Relaxed crystal structures

MnFe2TcO6 (Pc), relaxed in r2SCAN+U:
{"group": "Pc", "cell": {"a": 7.613, "b": 5.124, "c": 5.471, "beta": 94.82}, "sites": [["Mn", "2a", 0.362, 0.7517, 0.28], ["Fe", "2a", 0.6319, 0.75, 0.718], ["Tc", "2a", 0.1358, 0.7527, 0.6937], ["Fe", "2a", 0.8354, 0.7501, 0.29], ["O", "2a", 0.3873, 0.6261, 0.6709], ["O", "2a", 0.6028, 0.9121, 0.3661], ["O", "2a", 0.0698, 0.5785, 0.361], ["O", "2a", 0.8957, 0.9034, 0.6589], ["O", "2a", 0.2179, 0.0564, 0.4955], ["O", "2a", 0.7307, 0.4467, 0.5086]]}
